Relaxed surfaces of Th3Si4Be2Ga (P-3m1)

Miller indices refer to the conventional cell with roughly a = 4.1 Å, c = 27.4 Å. A slab's termination, or an adsorbate's site, needn't be the most stable one. Unless it was free, the lattice is the bulk crystal's, which may come from another functional.

A (0001) slab (4 Be, 2 Ga, 8 Si and 6 Th atoms), relaxed in r2SCAN:
20
Lattice="4.0237 0 0 -2.0118 3.4846 0 0 0 41.7761" pbc="T T F"
Ga 0 2.323 7.947
Si 2.012 1.162 8.257
Th 0 0 10.414
Be 2.012 1.162 12.452
Si 0 2.323 12.464
Th 0 0 14.561
Si 2.012 1.162 16.67
Be 0 2.323 16.68
Th 0 0 18.821
Si 2.012 1.162 20.892
Si 0 2.323 20.884
Th 0 0 22.955
Be 2.012 1.162 25.096
Si 0 2.323 25.106
Th 0 0 27.215
Si 2.012 1.162 29.312
Be 0 2.323 29.324
Th 0 0 31.362
Si 0 2.323 33.519
Ga 2.012 1.162 33.829
